Relaxed point defects in BaGeTeO6 (P312)

Each is one defect in a periodic cell, named by the atoms that it adds and removes. Nearby atoms may have rearranged, and its site needn't be the most stable one. Unless it was free, the lattice is the bulk crystal's, which may come from another functional.

Te in place of one Ge atom (Ba16Ge15O96Te17, charge +2), loosely relaxed in r2SCAN:
144
Lattice="10.2195 8.8503 0 -10.2195 8.8503 0 0 8.8503 11.6956" pbc="T T T"
O 0.592 4.429 1.835
O 3.539 6.156 1.834
O -4.112 7.123 1.825
O 1.016 7.173 1.814
O -7.072 8.807 1.809
O -1.981 8.826 1.836
O 3.154 8.853 1.846
O -9.235 10.547 1.833
O -4.136 10.568 1.837
O 0.982 10.563 1.843
O 6.06 10.571 1.822
O -6.679 11.564 1.847
O -1.549 11.559 1.823
O 8.643 11.572 1.84
O -4.542 13.272 1.809
O 0.584 13.26 1.839
O -1.565 15.001 1.821
O 3.528 14.961 1.845
O 1.001 15.991 1.844
O -1.57 6.126 1.861
O 6.113 7.162 1.851
O 8.252 8.853 1.862
O 3.539 11.588 1.85
O 5.695 13.258 1.86
Te 0.002 2.95 2.923
Te 0.001 6.022 2.924
Ge -2.591 7.396 2.929
Ge 2.593 7.397 2.919
Te -7.558 10.264 2.917
Te -2.548 10.33 2.917
Te 2.551 10.331 2.931
Te 7.562 10.264 2.932
Ge -5.071 11.82 2.917
Ge 0.001 11.795 2.924
Ge 5.075 11.821 2.932
Te -5.103 14.75 2.918
Te 0.001 14.737 2.924
Te 5.105 14.75 2.932
Ge -2.549 16.183 2.931
Ge 2.551 16.183 2.918
O -0.59 4.429 4.011
O 1.573 6.126 3.987
O -3.536 6.156 4.015
O 4.114 7.123 4.024
O -1.014 7.172 4.034
O 1.983 8.827 4.012
O -3.151 8.852 4.003
O -6.056 10.571 4.027
O -0.979 10.562 4.005
O 4.14 10.568 4.012
O -8.639 11.574 4.007
O -3.535 11.587 3.998
O 1.552 11.56 4.024
O 6.683 11.565 4.001
O -5.693 13.257 3.989
O -0.581 13.26 4.009
O 4.545 13.272 4.041
O -3.527 14.962 4.004
O 1.566 15.002 4.028
O -0.999 15.99 4.005
O 4.109 16.013 4
O -3.145 17.658 4.041
O 1.97 17.705 3.987
O -0.981 19.398 4.015
Ba 5.059 8.838 5.891
Ba 0.011 8.908 5.89
Ba -7.576 13.336 5.909
Ba -2.537 13.259 5.879
Ba 2.533 13.264 5.883
Ba 7.572 13.311 5.908
Ba 0.029 17.591 5.911
Ba 5.141 17.689 5.889
O -1.552 20.42 7.642
O 0.592 22.115 7.648
O 1.004 7.148 7.678
O -1.984 8.84 7.688
O 3.116 8.851 7.71
O -4.123 10.576 7.692
O 0.975 10.577 7.728
O -1.55 11.565 7.714
O 3.545 11.566 7.707
O -4.546 13.273 7.678
O 0.574 13.256 7.724
O 5.665 13.257 7.682
O -6.68 15.023 7.686
O -1.563 14.998 7.69
O 3.534 14.988 7.693
O 8.649 14.997 7.663
O -4.105 15.993 7.679
O 1.008 15.968 7.704
O 6.114 15.974 7.671
O -1.975 17.69 7.659
O 3.132 17.676 7.679
O -4.133 19.422 7.665
O 0.989 19.409 7.653
O 3.562 20.413 7.672
Te -2.549 19.183 8.738
Ge 0.008 20.648 8.729
Te 0.006 23.592 8.744
Te -2.556 10.322 8.788
Te 2.55 10.333 8.807
Ge -5.109 11.805 8.772
Ge -0.006 11.8 8.815
Ge 5.11 11.788 8.772
Te -0.004 14.743 8.801
Te 5.111 14.748 8.771
Te -5.109 14.761 8.772
Ge -7.671 16.235 8.787
Ge -2.547 16.235 8.758
Ge 2.558 16.218 8.782
Ge 7.664 16.219 8.762
Te 2.558 19.17 8.756
O 9.214 15.969 9.84
O -3.116 17.701 9.834
O -0.973 19.426 9.817
O -3.543 20.417 9.837
O 1.553 20.413 9.83
O -0.571 22.105 9.82
O -0.987 10.561 9.892
O -3.56 11.564 9.871
O 1.554 11.571 9.903
O -5.673 13.273 9.865
O -0.59 13.266 9.897
O 4.557 13.258 9.861
O -8.654 14.998 9.855
O -3.538 15.022 9.858
O 1.573 14.998 9.882
O 6.688 14.988 9.851
O -6.112 15.993 9.865
O -1.002 15.999 9.867
O 4.109 15.973 9.872
O -8.243 17.69 9.887
O 1.987 17.689 9.856
O 7.089 17.677 9.864
O -6.085 19.423 9.88
O 4.126 19.426 9.851
Ba -2.642 13.335 11.636
Ba 2.652 13.311 11.636
Ba -0.027 26.443 11.634
Ba -5.057 17.688 11.654
Ba 5.082 17.688 11.655
Ba -0.007 17.76 11.655
Ba -2.531 22.114 11.661
Ba 2.54 22.108 11.665

Ge in place of one Te atom (Ba16Ge17O96Te15, charge -2), relaxed in r2SCAN:
144
Lattice="10.2195 8.8503 0 -10.2195 8.8503 0 0 8.8503 11.6956" pbc="T T T"
Ba -2.531 4.427 0.026
Ba -0.025 8.838 0.026
Ba 5.123 8.831 0.018
Ba -2.586 13.26 0.03
Ba 2.555 13.322 0.03
Ba 2.576 4.292 0.076
Ba -10.109 8.927 0.073
Ba -5.229 8.901 0.077
O 0.564 4.44 1.81
O 3.531 6.139 1.833
O -1.576 6.165 1.831
O 6.113 7.124 1.825
O -4.115 7.155 1.843
O -7.116 8.849 1.824
O 3.128 8.838 1.833
O 8.242 8.835 1.819
O -9.218 10.59 1.821
O -4.106 10.566 1.824
O 0.974 10.558 1.849
O 6.092 10.576 1.822
O -6.659 11.539 1.829
O -1.548 11.564 1.846
O 3.546 11.565 1.833
O 8.67 11.576 1.842
O 0.576 13.25 1.845
O 5.677 13.269 1.826
O 3.528 15 1.85
O 0.988 15.965 1.808
O 0.987 7.164 1.86
O -1.959 8.844 1.87
O -4.532 13.252 1.855
O -1.584 14.967 1.853
Ge 0.094 2.896 2.92
Te -0.004 5.883 2.925
Ge -2.56 7.376 2.933
Ge 2.555 7.365 2.924
Ge -7.666 10.325 2.925
Te -2.572 10.335 2.938
Te 2.553 10.319 2.924
Te 7.68 10.335 2.91
Ge -5.206 11.746 2.931
Ge -0.006 11.801 2.935
Ge 5.113 11.801 2.914
Te -5.107 14.733 2.924
Te 0.015 14.759 2.924
Te 5.093 14.758 2.924
Ge -2.551 16.226 2.915
Ge 2.555 16.334 2.923
O -0.578 4.403 3.994
O -3.527 6.116 3.995
O 1.578 6.14 4.015
O -1.005 7.125 4.023
O 4.122 7.163 3.989
O -3.134 8.835 4.029
O 1.98 8.837 4.015
O -6.114 10.589 4.028
O -0.984 10.576 4.027
O 4.134 10.558 4
O -8.673 11.538 4.023
O -3.562 11.575 4.008
O 1.561 11.565 4.016
O 6.656 11.564 4.003
O 4.531 13.25 4.002
O -5.675 13.29 4.038
O -0.569 13.27 4.022
O -3.535 15.015 4.017
O 1.582 15 3.997
O -0.996 16.006 4.004
O 4.122 15.965 4.039
O -3.152 17.694 3.978
O 2.005 17.698 4.023
O -1.007 19.417 4.025
Ba -0.013 8.83 5.83
Ba -5.22 8.926 5.776
Ba -7.687 13.144 5.773
Ba -2.579 13.276 5.823
Ba 2.554 13.323 5.818
Ba 7.694 13.259 5.818
Ba -5.086 17.688 5.822
Ba 0.12 17.752 5.771
O 3.555 11.572 7.649
O 0.992 7.148 7.685
O -1.966 8.841 7.69
O 3.137 8.834 7.651
O -4.138 10.562 7.697
O 0.976 10.564 7.657
O -1.563 11.57 7.678
O -4.527 13.253 7.694
O 0.583 13.264 7.681
O 5.691 13.275 7.664
O -6.686 14.976 7.672
O -1.576 14.979 7.694
O 3.525 14.997 7.692
O 8.642 14.991 7.688
O -4.108 15.987 7.676
O 0.995 15.999 7.7
O 6.103 16.012 7.682
O -1.961 17.687 7.687
O 3.118 17.692 7.718
O -4.124 19.42 7.668
O 0.979 19.425 7.72
O -1.556 20.425 7.701
O 3.551 20.411 7.717
O 0.577 22.117 7.703
Te 2.559 10.324 8.735
Ge 5.113 11.809 8.747
Ge -7.659 16.218 8.749
Te -2.556 10.323 8.772
Ge -5.109 11.796 8.789
Ge -0.001 11.796 8.757
Te -5.11 14.746 8.765
Te 0.002 14.746 8.778
Te 5.112 14.759 8.76
Ge -2.554 16.223 8.771
Ge 2.549 16.22 8.796
Ge 7.665 16.229 8.771
Te -2.556 19.168 8.771
Te 2.55 19.176 8.81
Ge -0.005 20.659 8.795
Te -0.003 23.61 8.782
O -0.973 10.562 9.848
O 1.559 11.559 9.828
O 4.531 13.267 9.839
O -3.531 14.98 9.848
O -6.104 15.999 9.843
O -8.227 17.691 9.827
O -6.089 19.425 9.823
O -3.556 20.425 9.841
O -3.547 11.57 9.867
O -5.692 13.266 9.864
O -0.582 13.253 9.85
O -8.636 14.995 9.852
O 1.577 14.977 9.872
O 6.688 14.99 9.854
O -1 15.987 9.866
O 4.119 15.999 9.858
O 9.226 16.013 9.86
O -3.149 17.686 9.856
O 1.973 17.686 9.894
O 7.074 17.691 9.853
O -0.987 19.42 9.874
O 4.133 19.417 9.889
O 1.553 20.424 9.894
O -0.582 22.126 9.878

One Ba vacancy (Ba15Ge16O96Te16, charge -2), relaxed in r2SCAN:
143
Lattice="10.2195 8.8503 0 -10.2195 8.8503 0 0 8.8503 11.6956" pbc="T T T"
Ba -2.521 4.342 0.001
Ba -5.207 8.852 0.007
Ba 0 8.852 -0.001
Ba -2.516 13.356 0.001
O 0.576 4.419 1.844
O -1.579 6.141 1.833
O 3.529 6.126 1.833
O 0.993 7.147 1.83
O 6.104 7.134 1.841
O -4.118 7.156 1.847
O -1.97 8.841 1.836
O 3.142 8.842 1.813
O -4.137 10.557 1.841
O 0.975 10.57 1.827
O 6.092 10.58 1.839
O -6.661 11.562 1.848
O -1.562 11.572 1.829
O 3.552 11.588 1.831
O -4.524 13.257 1.847
O 0.57 13.264 1.839
O 5.701 13.273 1.847
O -7.03 8.836 1.917
O 8.224 8.833 1.858
O -9.237 10.586 1.865
O 8.638 11.622 1.911
O -1.608 14.944 1.909
O 3.541 14.994 1.853
O 1.014 15.984 1.864
Ge 0.007 2.933 2.939
Te -0.001 5.898 2.923
Ge -2.556 7.376 2.918
Ge 2.558 7.377 2.903
Te -7.689 10.322 2.938
Te -2.557 10.328 2.917
Te 2.558 10.33 2.902
Te 7.679 10.307 2.93
Ge -5.12 11.794 2.931
Ge -0.001 11.813 2.921
Ge 5.121 11.8 2.923
Te -5.109 14.748 2.925
Te 0.01 14.773 2.931
Te 5.109 14.755 2.935
Ge -2.545 16.239 2.936
Ge 2.537 16.229 2.944
O -0.56 4.425 4.029
O -3.526 6.144 4.013
O 1.577 6.156 4.003
O -0.997 7.152 4.001
O 4.104 7.15 3.999
O -3.131 8.842 4.006
O 1.975 8.843 3.984
O -6.099 10.583 4.03
O -0.979 10.57 4
O 4.126 10.564 3.999
O 6.656 11.546 4.025
O -3.553 11.569 4.01
O 1.559 11.563 4
O -5.692 13.268 4.016
O -0.558 13.264 4.021
O 4.541 13.259 4.018
O -3.553 15.009 4.029
O -1.001 15.988 4.048
O 4.11 15.977 4.037
O -0.983 19.425 4.049
O -8.661 11.576 4.057
O 1.578 14.985 4.055
O -3.135 17.689 4.052
O 1.979 17.69 4.054
Ba -5.11 8.86 5.848
Ba 0.009 8.852 5.848
Ba 5.109 8.852 5.847
Ba -2.54 13.291 5.839
Ba 7.669 13.253 5.843
Ba -0.008 17.703 5.847
Ba -7.679 13.292 5.856
Ba 2.549 13.254 5.852
O 1.001 7.135 7.647
O -1.98 8.838 7.641
O 3.133 8.837 7.644
O 0.981 10.573 7.647
O -1.559 11.575 7.639
O 8.641 14.983 7.64
O -4.12 10.582 7.665
O 3.562 11.544 7.67
O -4.528 13.268 7.678
O 0.56 13.274 7.667
O 5.677 13.257 7.677
O -6.668 15.008 7.666
O -1.577 15.006 7.691
O 3.525 14.993 7.683
O -4.105 16 7.696
O 0.996 16.001 7.694
O 6.109 15.975 7.658
O -1.975 17.693 7.71
O 3.131 17.691 7.689
O -4.127 19.413 7.696
O 0.979 19.419 7.695
O -1.56 20.412 7.695
O 3.553 20.418 7.683
O 0.558 22.112 7.674
Te -2.531 10.321 8.757
Te 2.538 10.305 8.765
Ge -5.098 11.793 8.762
Ge -0.008 11.783 8.757
Ge 5.096 11.798 8.771
Te -5.111 14.748 8.77
Te 0.001 14.748 8.772
Te 5.11 14.753 8.76
Ge -7.676 16.238 8.76
Ge -2.558 16.227 8.791
Ge 2.556 16.226 8.777
Ge 7.683 16.227 8.75
Te -2.559 19.18 8.792
Te 2.558 19.178 8.778
Ge 0.001 20.662 8.774
Te -0.01 23.622 8.764
O -0.983 10.584 9.83
O -3.558 11.561 9.846
O 1.581 11.621 9.786
O -5.695 13.256 9.847
O 4.518 13.272 9.849
O -8.613 14.942 9.786
O 6.678 14.992 9.842
O 4.118 16.006 9.848
O 9.206 15.983 9.83
O -8.225 17.681 9.837
O 7.03 17.685 9.778
O -0.576 13.27 9.852
O -3.529 14.976 9.861
O 1.578 14.991 9.863
O -6.105 15.984 9.854
O -0.993 15.998 9.865
O -3.143 17.692 9.882
O 1.97 17.691 9.859
O -6.093 19.428 9.856
O -0.976 19.42 9.868
O 4.138 19.407 9.853
O -3.553 20.438 9.864
O 1.562 20.422 9.866
O -0.571 22.113 9.855
Ba 2.519 13.193 11.694
Ba 5.207 17.702 11.688
Ba 2.517 22.207 11.694
